Relaxed surfaces of NbLi3Zn4S8 (P-4)

Miller indices refer to the conventional cell with roughly a = 5.5 Å, c = 10.7 Å. A slab's termination, or an adsorbate's site, needn't be the most stable one. Unless it was free, the lattice is the bulk crystal's, which may come from another functional.

A (001) slab (3 Li, 1 Nb, 8 S and 4 Zn atoms), relaxed in r2SCAN with the first 6 atoms held:
16
Lattice="5.5217 0 0 0 5.5217 0 0 0 25.3201" pbc="T T F"
S 1.394 1.383 11.12
S 4.128 4.139 11.12
Zn 0 2.761 12.22
Li 2.761 0 12.439
S 4.282 1.391 13.856
S 1.239 4.131 13.856
Zn 2.761 0 8.23
S 4.259 1.49 8.434
S 1.263 4.032 8.434
Zn 0 0 9.793
Zn 2.761 2.761 9.774
Nb 0 0 15.191
Li 2.761 2.761 15.163
S 1.438 1.147 16.53
S 4.084 4.375 16.53
Li 0 2.761 17.208

A (111) slab (9 Li, 3 Nb, 24 S and 12 Zn atoms), relaxed in r2SCAN with the first 18 atoms held:
48
Lattice="7.8089 0 0 3.9044 11.4456 0 0 0 25.6172" pbc="T T F"
S 3.797 9.396 10.887
S 7.916 9.333 11.06
Li 5.857 10.697 11.457
Zn 9.761 10.903 11.532
S 5.949 6.238 11.802
S 9.669 6.165 12.003
Li 3.904 7.45 12.356
Nb 7.809 7.45 12.356
S 3.912 2.967 12.794
S 7.801 2.959 12.815
Zn 1.952 3.997 13.179
Li 5.857 4.203 13.254
S 5.846 11.273 13.735
S 9.772 11.268 13.75
Zn 3.904 1.061 14.191
Zn 7.809 1.061 14.191
S 7.702 8.064 14.557
S 4.011 8.001 14.73
S 3.912 10.394 7.266
S 9.845 7.417 8.1
S 5.767 7.398 8.245
Li 5.825 2.912 8.27
Nb 3.859 8.596 8.636
Li 7.829 8.523 8.735
S 7.706 4.2 8.972
S 3.979 4.169 9.05
Zn 0.134 0.086 9.211
Li 1.943 5.318 9.334
Zn 5.845 5.39 9.514
S 5.947 1.106 9.976
S 1.912 1.153 10.071
Zn 3.814 2.488 10.53
Zn 7.907 2.595 10.567
Li 9.788 9.319 15.211
Zn 5.807 9.507 15.181
S 1.972 4.855 15.45
S 5.897 4.804 15.678
Nb 3.907 6.048 16.003
Li 7.857 6.159 16.019
Zn 5.849 2.631 16.404
S 3.869 1.646 16.495
S 7.824 1.628 16.513
Li 1.944 2.913 16.8
Zn 3.822 10.899 17.289
Zn 7.875 10.946 17.277
S 5.869 9.865 17.438
S 9.732 9.78 17.565
S 3.757 6.531 18.088

A (110) slab (9 Li, 3 Nb, 24 S and 12 Zn atoms), relaxed in r2SCAN with the first 24 atoms held:
48
Lattice="7.8089 0 0 0 10.7591 0 0 0 26.4121" pbc="T T F"
S 7.702 1.328 11.213
Li 1.952 2.746 11.306
Zn 5.857 2.965 11.306
S 3.912 6.694 11.294
S 7.801 6.694 11.317
Zn 1.952 7.794 11.306
Li 5.857 8.013 11.306
S 4.011 1.328 11.398
S 1.941 4.065 13.25
S 2.045 9.431 13.151
Li 0 0 13.258
Nb 3.904 0 13.258
S 5.868 4.065 13.266
Zn 0 5.38 13.258
Zn 3.904 5.38 13.258
S 5.764 9.431 13.365
S 3.797 1.328 15.118
Li 5.857 2.746 15.21
Zn 1.952 2.965 15.21
S 0.008 6.694 15.199
S 3.896 6.694 15.221
Zn 5.857 7.794 15.21
Li 1.952 8.013 15.21
S 0.107 1.328 15.302
Li 5.824 5.017 7.042
S 3.997 6.529 7.324
S 7.707 6.508 7.256
S 0.07 1.037 7.471
Li 1.926 7.637 7.494
Zn 5.881 7.614 7.872
Zn 0.092 2.774 8.937
S 1.931 4.018 9.267
S 5.942 3.986 9.252
S 1.843 9.269 9.349
S 5.788 9.417 9.252
Zn 3.769 5.488 9.367
Zn 0.134 5.55 9.373
Nb 7.779 10.615 9.383
Li 3.773 10.652 9.578
Zn 3.983 4.999 16.741
Zn 7.763 4.953 16.717
S 5.876 9.293 17.02
S 1.989 4.014 17.217
S 1.896 9.358 17.229
Nb 7.803 10.61 17.161
S 5.856 3.96 17.287
Li 3.912 10.591 17.349
S 7.665 1.068 18.948

A (100) slab (6 Li, 2 Nb, 16 S and 8 Zn atoms), relaxed in r2SCAN with the first 12 atoms held:
32
Lattice="5.5217 0 0 0 10.7591 0 0 0 25.8234" pbc="T T F"
S 4.131 9.431 11.39
S 1.239 1.328 11.542
S 4.128 4.065 11.534
S 1.383 6.694 11.545
Li 2.761 0 12.912
Zn 0 2.965 12.912
Zn 2.761 5.38 12.912
Li 0 8.013 12.912
S 4.282 1.328 14.282
S 1.394 4.065 14.29
S 4.139 6.694 14.279
S 1.391 9.431 14.433
Li 0.899 6.84 8.066
Zn 5.417 2.885 8.642
S 4.093 1.177 8.697
S 1.396 4.362 8.658
S 4.116 6.683 8.693
S 1.336 9.386 8.952
Li 2.635 2.867 10.123
Nb 5.518 10.725 10.13
Zn 5.399 5.497 10.209
Zn 2.878 7.77 10.186
Li 2.741 2.656 15.627
Zn 0.018 5.403 15.606
Zn 2.798 7.978 15.664
Nb 0.013 10.75 15.709
S 4.112 9.554 16.975
S 1.215 1.266 17.131
S 4.316 3.937 17.106
S 1.264 6.857 17.052
Zn 2.726 5.326 17.21
Li 4.51 1.761 17.975

A (110) slab (18 Li, 6 Nb, 48 S and 24 Zn atoms), relaxed in r2SCAN:
96
Lattice="7.8089 0 0 0 21.5182 0 0 0 26.5155" pbc="T T F"
Li 5.871 5.134 7.039
S 0.117 1.039 7.321
S 4.008 6.604 7.301
S 7.702 6.634 7.369
Li 1.947 7.759 7.526
S 0.136 11.957 7.662
Zn 5.85 7.75 7.92
Zn 0.132 2.745 8.829
S 5.967 20.018 9.112
S 2.009 14.749 9.207
Nb 0.009 21.28 9.188
S 5.969 4.009 9.264
Zn 3.767 5.458 9.261
S 5.749 9.551 9.293
S 5.861 14.757 9.324
S 1.888 19.967 9.308
S 1.856 4.107 9.369
S 1.944 9.384 9.383
Nb 0.004 10.712 9.398
Li 3.778 10.949 9.356
Li 3.925 21.237 9.362
Zn 0.063 5.632 9.459
Zn 0.094 15.709 9.845
Zn 3.872 15.753 9.891
S 7.734 1.294 10.986
S 3.999 1.29 11.246
S 3.887 6.656 11.233
Zn 1.956 18.522 11.204
Li 5.884 18.737 11.202
Li 1.985 2.759 11.305
Zn 5.815 2.859 11.268
Zn 1.978 7.914 11.26
Li 5.761 8.125 11.33
S 7.75 12.073 11.297
Li 1.927 13.545 11.263
Zn 5.959 13.651 11.302
S 7.771 6.863 11.389
S 0.003 17.417 11.378
S 3.93 17.445 11.412
S 4.005 12.119 11.492
S 2.057 20.22 13.063
Nb 3.909 0.021 13.179
Li 7.806 0.043 13.181
S 1.914 4.038 13.243
S 5.866 4.033 13.182
Zn 3.882 5.327 13.17
Zn 7.803 5.374 13.179
S 2.061 9.432 13.209
Li 0.003 10.802 13.334
Nb 3.9 10.78 13.337
S 1.943 14.792 13.334
S 5.895 14.797 13.272
Zn 0.006 16.133 13.337
Zn 3.927 16.086 13.346
S 5.748 20.191 13.306
S 5.752 9.461 13.453
S 3.804 1.36 15.023
S 3.879 6.685 15.103
S 7.806 6.658 15.138
S 0.038 17.622 15.127
S 0.059 1.314 15.219
Zn 1.85 2.892 15.213
Li 5.824 13.518 15.21
Zn 1.994 13.619 15.248
Li 2.048 18.884 15.185
Li 5.882 2.786 15.252
Zn 5.853 7.762 15.312
Li 1.925 7.978 15.314
S 3.809 12.049 15.27
S 3.922 17.415 15.282
Zn 5.831 18.673 15.255
S 0.075 12.054 15.529
Zn 3.937 4.994 16.624
Zn 7.715 4.95 16.671
S 5.953 14.866 17.147
Zn 7.746 16.391 17.056
S 5.865 20.143 17.133
Nb 7.805 21.471 17.118
Li 4.031 0.19 17.16
S 1.948 3.998 17.191
S 5.921 9.208 17.208
Li 3.883 10.478 17.153
S 2.059 20.31 17.222
S 5.8 3.99 17.309
Nb 7.8 10.521 17.327
S 1.84 14.768 17.252
Zn 4.042 16.217 17.254
S 1.842 9.259 17.404
Zn 7.677 13.504 17.686
Zn 1.959 18.51 18.595
S 7.673 1.198 18.853
Li 5.862 18.518 18.989
S 0.107 17.393 19.146
S 7.692 11.798 19.194
S 3.801 17.363 19.214
Li 1.938 15.893 19.476
